Relaxed structures from a DFT study of interstitial H near the interface of Al2O3 on Si(001)

They can include metastable forms and reference structures, such as a clean host or a free molecule. Learned potentials proposed many of the starting structures, and made any amorphous part.

A periodic cell (Al54H5O93Si104, charge -1), relaxed in r2SCAN:
256
Lattice="10.8885 0 0 0 10.8885 0 0.0498 0.3116 31.9149" pbc="T T T"
O 1.418 4.229 0.066
O 4.012 7.107 0.12
Si 0.207 5.287 0.527
Si 5.083 5.927 0.519
Si 5.971 10.422 0.517
Si 8.355 2.584 0.559
Si 7.716 8.767 0.649
Si 10.674 0.448 0.677
Si 2.542 3.181 0.7
Si 3.017 8.261 0.735
Si 6.846 1.341 1.845
Si 1.357 6.959 1.808
Si 6.783 6.974 1.84
Si 9.543 4.168 1.889
Si 9.477 9.703 1.885
Si 1.411 1.547 1.964
Si 4.088 4.344 1.975
Si 4.29 9.676 2.028
Si 2.822 0.162 3.247
Si 5.499 2.848 3.152
Si 8.186 5.598 3.169
Si 0.017 8.32 3.175
Si 10.882 2.861 3.328
Si 2.692 5.663 3.308
Si 8.19 0.143 3.35
Si 5.53 8.267 3.386
Si 6.838 4.225 4.549
Si 4.14 1.55 4.604
Si 1.37 4.255 4.646
Si 9.541 6.968 4.566
Si 1.399 9.679 4.558
Si 9.549 1.508 4.686
Si 4.087 6.961 4.678
Si 6.868 9.65 4.712
Si 0.056 0.136 5.969
Si 5.478 0.17 5.992
Si 2.758 2.888 5.973
Si 8.18 2.902 5.983
Si 0.009 5.625 5.974
Si 5.477 5.57 5.955
Si 2.735 8.346 5.984
Si 8.234 8.296 6.021
Si 1.4 1.511 7.335
Si 4.12 4.24 7.332
Si 9.547 4.258 7.343
Si 6.833 6.934 7.339
Si 1.385 6.978 7.344
Si 4.1 9.696 7.345
Si 9.596 9.681 7.348
Si 6.838 1.533 7.357
Si 2.746 0.156 8.712
Si 8.226 0.162 8.695
Si 0.024 2.877 8.689
Si 5.47 2.899 8.702
Si 2.768 5.608 8.686
Si 8.198 5.604 8.716
Si 0.048 8.34 8.716
Si 5.473 8.32 8.689
Si 4.112 1.529 10.038
Si 1.395 4.247 10.034
Si 6.856 9.683 10.04
Si 9.563 1.524 10.093
Si 6.84 4.244 10.073
Si 4.126 6.957 10.073
Si 9.556 6.998 10.053
Si 1.389 9.691 10.097
Si 5.514 0.199 11.364
Si 2.74 2.868 11.39
Si 8.171 2.878 11.448
Si 0.035 5.632 11.37
Si 5.529 5.628 11.447
Si 2.755 8.312 11.428
Si 8.203 8.339 11.44
Si 0.025 0.157 11.477
Si 4.158 4.193 12.703
Si 9.534 4.316 12.716
Si 4.176 9.714 12.675
Si 1.4 1.538 12.811
Si 6.822 1.501 12.841
Si 1.371 6.949 12.785
Si 6.897 6.985 12.859
Si 9.515 9.7 12.852
Si 2.813 5.538 14.011
Si 10.84 2.962 14.057
Si 5.526 8.452 14.098
Si 2.85 11.015 14.071
Si 5.446 2.878 14.18
Si 8.268 5.598 14.241
Si 10.867 8.293 14.169
Si 8.151 0.173 14.276
Si 4.135 7.011 15.245
Si 1.436 4.206 15.368
Si 1.419 9.699 15.366
Si 9.489 1.691 15.522
Si 6.828 4.214 15.546
Si 4.094 1.492 15.579
Si 9.59 6.974 15.703
Si 6.771 9.709 15.714
Si 0.436 0.621 16.419
Si 2.14 2.297 16.584
Si 5.671 5.931 16.614
Si 2.652 8.163 16.613
Si 0.503 5.816 16.762
Si 5.615 0.453 17.093
Si 7.969 2.768 17.078
O 1.563 7.028 17.139
Si 7.96 8.136 17.052
O 6.857 6.915 17.235
O 6.979 1.415 17.509
H 4.855 5.39 17.713
H 0.105 0.323 17.838
O 3.57 8.759 17.782
O 2.159 2.372 18.24
O 0.401 5.045 18.195
O 8.462 8.803 18.431
O 8.343 3.378 18.497
O 5.23 0.346 18.72
Al 1.624 0.866 19.319
Al 1.026 3.633 19.274
O 1.471 10.05 19.26
Al 7.026 0.916 19.427
Al 3.769 8.253 19.428
O 5.503 7.698 19.462
O 8.776 0.629 19.634
O 2.454 4.686 19.59
O 0.343 2.041 19.726
O 5.295 4.816 19.684
O 7.908 5.667 19.821
Al 1.15 6.064 19.761
Al 6.227 6.19 19.966
O 2.256 7.485 19.964
Al 8.631 9.672 19.996
O 10.683 7.236 20.076
O 6.577 2.359 20.247
Al 7.689 3.814 20.223
Al 0.862 8.805 20.357
O 6.876 10.232 20.425
Al 4.473 11.043 20.408
O 2.948 1.033 20.474
Al 3.879 4.472 20.55
O 0.244 4.692 20.566
Al 9.831 1.605 20.684
Al 9.093 6.697 20.679
O 4.289 9.354 20.719
O 10.185 9.671 20.826
Al 6.039 8.649 21.004
O 8.08 8.165 21.098
O 9.103 3.148 21.222
O 4.2 3.088 21.57
O 6.015 6.781 21.673
O 5.132 0.783 21.936
O 6.821 4.196 21.904
Al 5.903 2.596 21.998
O 3.397 5.519 21.995
O 10.586 0.951 22.135
Al 3.021 1.849 22.059
Al 10.313 4.474 22.09
O 1.394 9.194 22.106
O 9.034 5.743 22.194
O 1.69 3.06 22.325
Al 10.649 10.011 22.574
O 7.323 1.696 22.735
Al 4.666 6.476 22.727
O 6.231 9.151 22.768
Al 6.666 10.941 22.842
Al 2.156 4.643 22.938
Al 8.225 8.464 22.932
O 0.709 5.62 22.988
Al 7.301 5.485 23.069
O 10.007 8.257 23.142
O 8.395 10.25 23.216
O 2.243 0.867 23.302
O 3.996 7.958 23.286
Al 0.604 1.909 23.412
Al 8.582 2.724 23.394
O 10.28 3.284 23.433
Al 2.435 8.747 23.411
O 5.533 5.555 23.926
Al 10.924 6.975 23.931
O 7.662 7.109 23.939
O 5.312 2.745 23.965
O 8.02 4.243 24.288
Al 5.002 9.186 24.272
O 10.874 10.647 24.306
O 2.982 4.174 24.426
H 8.96 1.558 24.512
O 5.757 10.845 24.477
O 1.483 7.803 24.576
Al 4.755 4.222 24.67
O 3.195 9.73 24.744
Al 9.158 10.694 24.826
Al 2.091 0.394 25.053
Al 5.084 1.426 25.074
O 1.062 2.044 25.247
O 10.283 6.123 25.349
Al 8.891 5.041 25.579
Al 7.432 7.703 25.622
O 5.726 8.293 25.642
O 8.535 9.116 25.622
O 3.447 1.55 25.664
Al 2.351 3.117 25.818
Al 2.027 8.436 26.184
O 7.741 6.088 26.409
O 8.632 0.51 26.45
O 4.517 4.327 26.462
O 1.476 10.205 26.484
O 5.894 1.971 26.576
O 1.854 4.851 26.614
O 3.494 7.411 26.735
O 9.859 4.196 26.821
Al 0.285 5.735 26.92
Al 3.413 5.683 27.033
O 0.84 7.495 27.19
Al 7.334 1.308 27.277
Al 8.278 9.75 27.34
Al 5.202 8.093 27.398
O 7.297 8.273 27.644
O 2.777 2.847 27.709
Al 4.741 2.837 27.67
Al 0.408 10.829 27.749
Al 9.652 2.937 27.988
O 9.975 9.663 28.002
Al 7.639 6.575 28.137
O 7.945 2.621 28.225
O 5.685 6.528 28.244
O 10.636 1.505 28.338
O 7.023 10.826 28.302
O 4.67 9.362 28.413
O 9.465 6.853 28.512
Al 10.688 8.09 28.505
O 0.516 5.214 28.691
O 4.44 1.32 28.788
Al 1.919 4.181 28.762
O 3.333 5.268 28.816
Al 2.712 1.519 28.94
O 5.597 3.762 28.96
O 1.793 10.926 28.962
Al 5.43 10.701 29.147
O 7.96 5.218 29.285
Al 5.008 5.396 29.392
Al 7.277 3.637 29.543
Al 9.816 5.381 29.606
O 9.899 3.492 29.68
O 1.662 2.703 29.857
O 0.597 8.529 29.93
Al 10.878 2.074 30.151
Al 1.391 9.928 30.39
O 5.639 10.887 30.877
O 0.377 0.432 31.035
O 5.503 5.571 31.022
O 7.516 3.19 31.179
O 10.262 5.991 31.171
H 8.181 8.706 31.178
H 3.401 2.863 31.538
O 2.595 9.648 31.551
O 9.767 1.993 31.901

A periodic cell (Al54H5O93Si104, charge -1), relaxed in r2SCAN:
256
Lattice="10.8885 0 0 0 10.8885 0 0.0498 0.3116 31.9149" pbc="T T T"
O 9.667 1.725 -0.002
O 1.422 4.27 0.052
O 4.001 7.149 0.128
Si 0.197 5.313 0.514
Si 5.08 5.976 0.529
Si 5.996 10.458 0.475
Si 10.649 0.506 0.645
Si 8.362 2.647 0.637
Si 7.726 8.791 0.638
Si 2.538 3.216 0.687
Si 2.996 8.307 0.718
Si 1.349 6.988 1.796
Si 6.789 7.008 1.841
Si 6.846 1.359 1.856
Si 1.404 1.578 1.944
Si 9.574 4.205 1.933
Si 9.484 9.737 1.868
Si 4.088 4.372 1.967
Si 4.295 9.72 1.99
Si 5.494 2.869 3.148
Si 2.822 0.191 3.223
Si 8.187 5.629 3.177
Si 0.013 8.347 3.165
Si 8.191 0.156 3.349
Si 0.013 2.881 3.345
Si 2.688 5.688 3.297
Si 5.523 8.304 3.367
Si 6.839 4.242 4.544
Si 1.405 9.7 4.542
Si 4.136 1.57 4.596
Si 9.543 6.995 4.566
Si 9.553 1.522 4.682
Si 1.384 4.276 4.653
Si 4.09 6.985 4.662
Si 6.868 9.666 4.708
Si 5.476 5.587 5.945
Si 0.06 0.147 5.963
Si 5.476 0.186 5.983
Si 2.764 2.903 5.976
Si 8.181 2.914 5.976
Si 0.01 5.642 5.969
Si 8.232 8.31 6.02
Si 2.736 8.362 5.973
Si 1.403 1.521 7.331
Si 4.128 4.251 7.329
Si 9.552 4.267 7.335
Si 6.836 6.942 7.335
Si 1.39 6.99 7.337
Si 4.104 9.706 7.338
Si 9.6 9.69 7.343
Si 6.841 1.542 7.35
Si 2.748 0.16 8.706
Si 8.228 0.167 8.688
Si 0.026 2.883 8.683
Si 5.474 2.904 8.698
Si 2.77 5.614 8.679
Si 8.2 5.607 8.71
Si 0.049 8.344 8.71
Si 5.476 8.326 8.682
Si 4.117 1.526 10.033
Si 1.4 4.248 10.028
Si 9.563 6.996 10.048
Si 6.862 9.683 10.036
Si 9.566 1.523 10.084
Si 6.847 4.243 10.068
Si 4.132 6.958 10.065
Si 1.392 9.691 10.091
Si 5.518 0.192 11.363
Si 2.744 2.863 11.383
Si 8.173 2.868 11.44
Si 0.04 5.627 11.367
Si 5.533 5.625 11.438
Si 2.759 8.309 11.419
Si 8.208 8.332 11.435
Si 0.025 0.153 11.47
Si 4.168 4.184 12.692
Si 9.538 4.299 12.706
Si 4.181 9.699 12.674
Si 1.404 1.53 12.804
Si 6.827 1.492 12.839
Si 1.382 6.943 12.777
Si 9.519 9.691 12.848
Si 6.903 6.974 12.853
Si 2.824 5.525 14
Si 10.84 2.946 14.052
Si 5.529 8.432 14.1
Si 2.855 11.005 14.063
Si 5.45 2.869 14.177
Si 8.269 5.572 14.227
Si 10.881 8.286 14.161
Si 8.145 0.15 14.275
Si 4.154 6.974 15.251
Si 1.446 4.192 15.352
Si 1.438 9.684 15.368
Si 9.498 1.658 15.515
Si 4.098 1.48 15.572
Si 6.835 4.192 15.553
Si 9.601 6.945 15.668
Si 6.76 9.69 15.721
Si 0.455 0.608 16.417
Si 2.152 2.291 16.581
Si 5.688 5.907 16.645
Si 2.681 8.144 16.607
Si 0.525 5.811 16.734
Si 7.981 8.1 17.008
Si 5.586 0.438 17.116
Si 7.97 2.713 17.06
O 1.574 7.026 17.137
O 6.859 6.907 17.272
O 6.969 1.377 17.52
H 0.127 0.319 17.84
H 4.891 5.372 17.766
O 3.616 8.712 17.781
O 2.184 2.364 18.241
O 0.45 5.033 18.166
O 8.557 8.751 18.356
O 8.35 3.321 18.481
O 5.177 0.385 18.746
Al 1.621 0.859 19.289
Al 1.013 3.635 19.267
O 1.52 10.035 19.251
Al 7.031 0.858 19.432
Al 3.762 8.245 19.439
O 8.792 0.584 19.608
O 2.455 4.662 19.643
O 5.455 7.591 19.585
O 0.34 2.038 19.696
Al 1.16 6.056 19.736
O 5.368 4.705 19.807
O 7.935 5.566 19.858
Al 8.668 9.588 19.919
Al 6.27 6.119 20.041
O 2.267 7.47 19.974
O 10.709 7.229 20.054
Al 7.71 3.737 20.174
O 6.613 2.294 20.306
Al 0.884 8.786 20.334
O 6.928 10.107 20.263
Al 4.419 0.205 20.443
O 2.875 1.05 20.537
O 0.15 4.731 20.503
Al 3.888 4.42 20.598
Al 9.846 1.544 20.655
Al 9.187 6.542 20.698
O 4.292 9.387 20.682
O 10.2 9.632 20.781
Al 6.033 8.69 20.954
O 8.133 8.054 21.051
O 9.117 3.08 21.196
O 4.144 3.016 21.643
O 6.139 6.602 21.774
O 5.294 0.707 21.894
Al 2.727 1.987 22.044
O 6.967 4.029 22.047
O 3.452 5.514 22.011
O 10.628 0.893 22.072
Al 5.876 2.482 22.075
O 1.406 9.212 22.098
O 1.518 3.281 22.206
Al 10.55 4.36 22.157
O 9.134 5.627 22.239
Al 10.648 9.993 22.505
O 6.225 9.122 22.708
Al 4.708 6.459 22.766
Al 8.231 8.379 22.847
O 7.415 1.641 22.901
Al 6.708 10.91 22.913
Al 8.377 3.091 23.001
Al 2.219 4.691 22.988
O 0.762 5.635 23.037
Al 7.275 5.529 23.096
O 10.027 8.274 23.149
O 8.374 10.145 23.22
O 4 7.939 23.267
O 2.116 1.011 23.356
Al 2.452 8.757 23.401
O 10.13 3.111 23.489
Al 0.336 1.657 23.657
O 7.66 7.108 23.918
O 5.348 2.718 23.97
O 5.522 5.532 23.983
Al 10.922 6.979 23.963
Al 5.005 9.187 24.245
O 8.01 4.33 24.309
O 10.725 10.777 24.26
O 3 4.092 24.426
O 5.777 10.822 24.486
O 1.479 7.865 24.584
O 3.255 9.831 24.604
Al 4.775 4.178 24.717
Al 9.136 10.295 24.83
Al 2.257 0.455 25.099
Al 5.185 1.426 25.13
O 10.284 6.124 25.349
O 1.065 1.998 25.39
Al 8.9 5.029 25.635
Al 7.402 7.614 25.615
O 5.726 8.28 25.605
O 3.53 1.586 25.694
O 8.686 8.824 25.684
Al 2.339 3.149 25.886
O 8.387 0.3 26.126
Al 1.978 8.421 26.234
H 8.732 2.482 26.448
O 7.696 6.052 26.433
O 1.502 10.216 26.418
O 4.514 4.349 26.487
O 5.964 2.048 26.596
O 1.855 4.913 26.587
O 3.469 7.454 26.738
O 9.876 4.403 26.992
Al 0.277 5.766 26.972
Al 3.419 5.718 27.067
Al 7.52 1.445 27.181
O 0.779 7.541 27.203
Al 8.209 9.739 27.297
Al 5.22 8.139 27.398
O 7.221 8.276 27.636
O 2.768 2.898 27.723
Al 4.793 2.869 27.703
Al 0.407 10.894 27.685
Al 9.484 2.95 27.914
O 9.949 9.737 27.914
O 5.631 6.55 28.233
Al 7.607 6.578 28.155
O 7.085 10.888 28.198
O 10.587 1.537 28.282
O 4.7 9.45 28.361
O 9.408 6.913 28.543
Al 10.611 8.161 28.498
O 7.87 2.488 28.576
O 4.448 1.361 28.771
Al 1.902 4.222 28.83
O 0.573 5.337 28.759
O 3.313 5.309 28.84
Al 2.72 1.555 28.931
O 1.779 10.968 28.915
O 5.561 3.81 29.023
Al 5.515 10.78 29.076
O 7.93 5.23 29.292
Al 4.982 5.441 29.414
O 9.919 3.541 29.63
Al 9.809 5.395 29.587
Al 7.226 3.673 29.672
O 1.655 2.713 29.863
O 0.517 8.616 29.916
Al 10.845 2.107 30.056
Al 1.355 9.991 30.363
O 5.706 10.934 30.826
O 0.343 0.495 31.001
O 5.505 5.643 31.027
O 10.22 5.999 31.18
H 8.194 8.713 31.174
O 7.48 3.403 31.344
H 3.402 2.899 31.528
O 2.557 9.677 31.522

A periodic cell (Al54H5O93Si104, charge -1), relaxed in r2SCAN:
256
Lattice="10.8885 0 0 0 10.8885 0 0.0498 0.3116 31.9149" pbc="T T T"
O 1.427 4.227 0.068
O 4.014 7.107 0.119
Si 0.213 5.281 0.534
Si 5.086 5.928 0.52
Si 5.974 10.414 0.524
Si 8.353 2.579 0.551
Si 10.679 0.446 0.672
Si 2.546 3.174 0.701
Si 3.018 8.264 0.726
Si 7.72 8.761 0.652
Si 6.849 1.336 1.844
Si 1.362 6.957 1.806
Si 6.786 6.968 1.844
Si 9.545 4.159 1.888
Si 9.483 9.698 1.881
Si 1.413 1.541 1.965
Si 4.094 4.339 1.972
Si 4.29 9.668 2.03
Si 2.822 0.154 3.248
Si 5.502 2.841 3.152
Si 8.188 5.588 3.169
Si 0.02 8.313 3.174
Si 8.194 0.136 3.348
Si 10.882 2.852 3.328
Si 2.696 5.657 3.305
Si 5.53 8.258 3.388
Si 4.143 1.541 4.603
Si 1.373 4.246 4.643
Si 6.842 4.214 4.55
Si 9.544 6.958 4.564
Si 1.401 9.669 4.559
Si 9.553 1.497 4.687
Si 4.091 6.949 4.68
Si 6.872 9.641 4.71
Si 0.059 0.124 5.971
Si 5.48 0.16 5.99
Si 2.76 2.878 5.971
Si 8.183 2.889 5.983
Si 0.012 5.614 5.971
Si 5.48 5.557 5.957
Si 2.738 8.334 5.985
Si 8.237 8.284 6.018
Si 1.404 1.499 7.335
Si 4.123 4.225 7.333
Si 9.553 4.245 7.34
Si 6.838 6.921 7.339
Si 1.389 6.964 7.344
Si 4.105 9.683 7.345
Si 9.598 9.666 7.348
Si 6.841 1.518 7.358
Si 2.749 0.141 8.71
Si 8.228 0.145 8.695
Si 0.028 2.864 8.689
Si 5.471 2.882 8.703
Si 2.771 5.593 8.686
Si 8.204 5.589 8.714
Si 0.05 8.324 8.716
Si 5.479 8.307 8.689
Si 4.116 1.508 10.04
Si 1.4 4.23 10.035
Si 6.861 9.667 10.046
Si 9.566 1.506 10.089
Si 6.846 4.227 10.068
Si 4.132 6.941 10.07
Si 9.562 6.98 10.054
Si 1.392 9.674 10.095
Si 5.515 0.177 11.373
Si 2.744 2.847 11.389
Si 8.171 2.855 11.443
Si 0.041 5.614 11.373
Si 5.536 5.611 11.441
Si 2.761 8.297 11.425
Si 8.209 8.319 11.443
Si 0.027 0.139 11.475
Si 4.171 4.17 12.693
Si 9.536 4.29 12.708
Si 4.177 9.69 12.687
Si 1.403 1.515 12.811
Si 6.825 1.483 12.845
Si 1.382 6.934 12.782
Si 6.9 6.965 12.86
Si 9.52 9.683 12.854
Si 2.83 5.515 13.996
Si 10.839 2.935 14.051
Si 5.527 8.425 14.111
Si 2.852 10.998 14.081
Si 5.448 2.86 14.186
Si 8.269 5.567 14.23
Si 10.885 8.284 14.167
Si 8.144 0.143 14.28
Si 1.448 4.185 15.341
Si 4.151 6.964 15.256
Si 1.435 9.679 15.391
Si 9.495 1.654 15.515
Si 4.091 1.48 15.59
Si 6.835 4.189 15.555
Si 9.597 6.949 15.667
Si 6.755 9.693 15.731
Si 0.445 0.607 16.436
Si 2.142 2.296 16.598
Si 2.683 8.133 16.621
Si 0.521 5.805 16.713
Si 5.692 5.905 16.65
Si 7.981 8.109 17.018
Si 5.583 0.443 17.136
Si 7.972 2.716 17.063
O 1.573 7.013 17.152
O 6.862 6.911 17.264
O 6.969 1.383 17.525
H 4.901 5.366 17.772
O 3.64 8.697 17.779
H 0.096 0.337 17.856
O 0.43 5.011 18.125
O 2.171 2.381 18.256
O 8.553 8.772 18.361
O 8.364 3.34 18.47
O 5.173 0.392 18.763
O 1.552 10.064 19.222
Al 1.633 0.886 19.306
Al 0.983 3.668 19.304
Al 7.036 0.876 19.447
Al 3.794 8.257 19.447
O 8.8 0.606 19.607
O 2.427 4.718 19.62
O 5.492 7.616 19.593
Al 1.154 6.111 19.669
O 0.352 2.048 19.754
O 5.329 4.756 19.806
O 7.942 5.587 19.855
Al 8.692 9.61 19.93
O 10.713 7.295 19.992
O 2.281 7.501 19.954
Al 6.279 6.13 20.057
Al 7.742 3.753 20.176
O 6.609 2.333 20.28
Al 0.907 8.822 20.311
O 6.948 10.133 20.28
O 0.069 4.834 20.441
Al 4.409 0.217 20.475
O 2.864 1.06 20.575
Al 3.853 4.451 20.596
Al 9.847 1.532 20.695
Al 9.217 6.563 20.68
O 4.314 9.393 20.701
O 10.24 9.684 20.775
Al 6.076 8.706 20.967
O 8.165 8.093 21.065
O 9.129 3.086 21.189
O 4.142 3.042 21.636
O 6.18 6.64 21.79
O 5.308 0.724 21.899
Al 2.658 2.074 22.032
Al 5.881 2.514 22.049
O 1.564 3.458 22
O 6.984 4.066 22.032
O 3.487 5.567 22.009
Al 10.6 4.44 22.118
O 1.443 9.213 22.073
O 10.523 0.89 22.169
O 9.14 5.67 22.239
Al 10.687 9.976 22.531
O 6.266 9.152 22.725
O 7.396 1.693 22.849
Al 4.747 6.484 22.773
Al 8.275 8.434 22.877
Al 6.751 10.944 22.899
Al 8.437 3.093 22.995
Al 2.235 4.754 22.955
O 0.799 5.721 22.996
Al 7.314 5.559 23.08
O 10.059 8.265 23.118
O 8.433 10.202 23.229
O 4.036 7.953 23.295
O 1.983 1.219 23.383
O 10.227 3.281 23.439
Al 2.476 8.758 23.382
Al 0.086 1.638 23.801
O 5.32 2.721 23.969
O 5.534 5.541 23.994
Al 0.064 7.012 23.954
O 7.705 7.147 23.953
Al 5.028 9.224 24.23
O 8.006 4.323 24.307
O 0.07 10.591 24.309
H 9.333 1.424 24.433
O 2.956 4.089 24.41
O 3.256 9.916 24.496
O 5.826 10.846 24.501
O 1.527 7.856 24.595
Al 4.747 4.186 24.683
Al 9.19 10.662 24.831
Al 2.095 0.406 25.023
Al 5.077 1.406 25.075
O 10.317 6.133 25.349
O 0.937 1.94 25.535
O 3.425 1.557 25.642
Al 8.902 5.072 25.576
Al 7.453 7.736 25.629
O 5.733 8.322 25.624
O 8.603 9.105 25.652
Al 2.294 3.068 25.841
Al 1.983 8.374 26.254
O 8.583 0.518 26.41
O 7.773 6.131 26.424
O 4.519 4.331 26.466
O 1.559 10.148 26.472
O 5.859 1.961 26.587
O 1.859 4.847 26.603
O 3.488 7.413 26.734
O 9.868 4.225 26.827
Al 0.286 5.704 26.927
Al 3.42 5.677 27.034
O 0.809 7.462 27.224
Al 7.318 1.321 27.27
Al 8.292 9.779 27.346
Al 5.22 8.117 27.387
O 7.29 8.307 27.643
O 2.79 2.856 27.728
Al 4.737 2.85 27.682
Al 0.458 10.868 27.694
Al 9.66 2.942 27.975
O 10.012 9.701 27.971
Al 7.641 6.603 28.15
O 7.946 2.644 28.193
O 5.688 6.55 28.244
O 10.626 1.504 28.347
O 7.042 10.852 28.326
O 4.677 9.387 28.394
Al 10.67 8.117 28.522
O 9.443 6.894 28.569
O 0.515 5.211 28.7
O 4.45 1.335 28.815
Al 1.924 4.187 28.788
O 3.336 5.278 28.82
O 1.806 10.941 28.947
Al 2.724 1.533 28.963
O 5.603 3.776 28.959
Al 5.44 10.713 29.153
O 7.956 5.228 29.285
Al 5.018 5.411 29.39
Al 7.288 3.642 29.532
Al 9.809 5.39 29.615
O 9.886 3.495 29.675
O 1.655 2.708 29.869
O 0.6 8.541 29.937
Al 10.865 2.073 30.144
Al 1.398 9.942 30.378
O 5.639 10.873 30.886
O 0.386 0.437 31.031
O 5.51 5.579 31.021
O 7.516 3.183 31.169
O 10.265 5.986 31.181
H 8.179 8.698 31.18
H 3.406 2.852 31.54
O 2.603 9.65 31.538
O 9.766 1.987 31.895
